Relaxed structures: P63/mmc Cr2AlC(0001) on Pm-3m ThRh3(111)

4 cells of Cr2AlC(0001) on 1 of ThRh3(111), with [1-210] along [10-1]; the film is strained by +2.5% and +2.5% in the plane and −2.1% along its normal. The learned potential PET-MAD placed the film on the substrate, for up to three pairs of terminations. DFT then relaxed up to 6 Å on each side of the interface, with the rest of the substrate held and the rest of the film rigid, and the same atoms of each slab alone.

The interface (8 Al, 8 C, 16 Cr, 15 Rh and 5 Th atoms), relaxed in r2SCAN+rVV10:
52
Lattice="5.791 0 0 -2.8955 5.0152 0 0 0 35.84" pbc="T T F"
Th -0.001 3.34 6.894
Rh 1.489 0.862 7.064
Rh 4.31 0.85 7.065
Rh 2.897 3.297 7.066
Th 0.001 0 9.311
Rh -1.429 2.52 9.323
Rh 1.427 2.519 9.327
Rh -0.001 4.989 9.331
Rh 0 1.672 11.663
Th 2.895 1.672 11.663
Rh -1.448 4.179 11.663
Rh 1.448 4.179 11.663
Rh 1.487 0.859 14.003
Rh 4.308 0.857 14.003
Rh 2.896 3.298 14.003
Th 0.003 3.342 14.11
Th -2.889 5.013 16.091
Rh 2.902 0.043 16.646
Rh 1.49 2.485 16.644
Rh 4.311 2.482 16.646
Al 0.004 3.343 18.509
Al 1.516 0.873 18.673
Al 4.282 0.873 18.672
Al 2.899 3.268 18.673
Cr 0.003 0.001 20.655
Cr -1.443 2.509 20.717
Cr 1.449 2.509 20.718
Cr 0.004 5.014 20.717
C 0.004 1.666 21.729
C 2.9 1.672 21.739
C -1.448 4.182 21.729
C 1.457 4.182 21.729
Cr 1.448 0.832 22.773
Cr 4.354 0.832 22.773
Cr 0.005 3.343 22.784
Cr 2.901 3.349 22.773
Al -1.442 2.506 24.835
Al 1.453 2.506 24.835
Al -2.89 5.013 24.835
Al 0.005 5.013 24.835
Cr 1.454 0.839 26.906
Cr 4.35 0.839 26.906
Cr 0.006 3.347 26.906
Cr 2.902 3.347 26.906
C 0.006 1.673 27.977
C 2.901 1.673 27.977
C -1.442 4.18 27.977
C 1.453 4.18 27.977
Cr 0.007 0.001 28.933
Cr 2.903 0.001 28.933
Cr -1.441 2.508 28.933
Cr 1.455 2.508 28.933

The strained slab of P63/mmc Cr2AlC(0001) alone (8 Al, 8 C and 16 Cr atoms), relaxed in r2SCAN+rVV10:
32
Lattice="5.791 0 0 -2.8955 5.0152 0 0 0 24" pbc="T T F"
Al 1.433 0.844 6.91
Al 4.337 0.832 6.909
Al -0.013 3.347 6.91
Al 2.887 3.339 6.912
Cr 2.89 0.005 8.954
Cr 5.786 0.003 8.955
Cr 1.442 2.512 8.955
Cr 4.339 2.51 8.955
C -0.005 1.675 9.996
C 2.89 1.675 9.995
C -1.453 4.182 9.995
C 1.443 4.183 9.995
Cr 1.445 0.839 11.036
Cr 4.34 0.838 11.036
Cr -0.003 3.347 11.036
Cr 2.893 3.346 11.036
Al 2.891 0.002 13.094
Al 5.787 0.002 13.094
Al 1.443 2.509 13.094
Al 4.339 2.509 13.094
Cr 1.444 0.843 15.164
Cr 4.34 0.843 15.164
Cr -0.003 3.35 15.164
Cr 2.892 3.35 15.164
C -0.004 1.676 16.236
C 2.891 1.676 16.236
C -1.452 4.184 16.236
C 1.444 4.184 16.236
Cr -0.003 0.004 17.191
Cr 2.893 0.004 17.191
Cr -1.45 2.512 17.191
Cr 1.445 2.512 17.191

The interface (8 Al, 8 C, 16 Cr, 15 Rh and 5 Th atoms), relaxed in r2SCAN+rVV10:
52
Lattice="5.791 0 0 -2.8955 5.0152 0 0 0 35.84" pbc="T T F"
Th -0.001 3.34 6.84
Rh 1.489 0.862 7.01
Rh 4.31 0.85 7.01
Rh 2.897 3.297 7.011
Th 0.001 0 9.257
Rh -1.429 2.52 9.269
Rh 1.427 2.519 9.272
Rh -0.001 4.989 9.276
Rh 0 1.672 11.608
Th 2.895 1.672 11.608
Rh -1.448 4.179 11.608
Rh 1.448 4.179 11.608
Rh 4.326 0.847 13.968
Rh 1.476 0.85 13.971
Th 0.005 3.341 13.981
Rh 2.898 3.313 13.97
Th -2.89 5.013 16.151
Rh 2.901 0.075 16.487
Rh 1.52 2.467 16.488
Rh 4.283 2.468 16.487
Cr 2.911 1.665 18.542
Cr 0.008 1.762 18.623
Cr -1.358 4.13 18.624
Cr 1.376 4.131 18.624
C 1.444 0.826 19.586
C 4.37 0.823 19.589
C 2.905 3.356 19.586
C 0.008 3.341 19.717
Cr -2.885 5.012 20.616
Cr 2.905 0.043 20.67
Cr 1.5 2.48 20.666
Cr 4.313 2.481 20.67
Al 0.009 1.658 22.733
Al 2.904 1.67 22.746
Al -1.45 4.183 22.732
Al 1.466 4.182 22.733
Cr -1.437 2.504 24.79
Cr 1.458 2.504 24.79
Cr -2.885 5.012 24.79
Cr 0.01 5.012 24.79
C 1.457 0.833 25.847
C 4.352 0.833 25.847
C 0.009 3.341 25.847
C 2.905 3.341 25.847
Cr 0.01 1.669 26.873
Cr 2.905 1.669 26.873
Cr -1.438 4.176 26.873
Cr 1.457 4.176 26.873
Al 0.006 0 29.006
Al 2.902 0 29.006
Al -1.442 2.508 29.006
Al 1.454 2.508 29.006

The strained slab of P63/mmc Cr2AlC(0001) alone (8 Al, 8 C and 16 Cr atoms), relaxed in r2SCAN+rVV10:
32
Lattice="5.791 0 0 -2.8955 5.0152 0 0 0 24" pbc="T T F"
Cr 0.007 1.67 6.824
Cr 2.903 1.67 6.824
Cr -1.44 4.178 6.824
Cr 1.455 4.178 6.824
C 1.455 0.834 7.795
C 4.351 0.834 7.795
C 0.007 3.342 7.795
C 2.903 3.342 7.795
Cr 0.005 -0.001 8.859
Cr 2.901 0 8.859
Cr -1.442 2.507 8.859
Cr 1.453 2.507 8.859
Al 0.007 1.669 10.921
Al 2.903 1.669 10.921
Al -1.44 4.176 10.921
Al 1.455 4.176 10.921
Cr -1.441 2.503 12.976
Cr 1.455 2.503 12.976
Cr -2.888 5.011 12.976
Cr 0.007 5.011 12.976
C 1.454 0.832 14.034
C 4.349 0.832 14.034
C 0.006 3.34 14.034
C 2.901 3.34 14.034
Cr 0.006 1.668 15.06
Cr 2.902 1.668 15.06
Cr -1.441 4.175 15.06
Cr 1.454 4.175 15.06
Al -1.445 2.507 17.192
Al 1.451 2.507 17.192
Al -2.893 5.014 17.192
Al 0.003 5.014 17.192
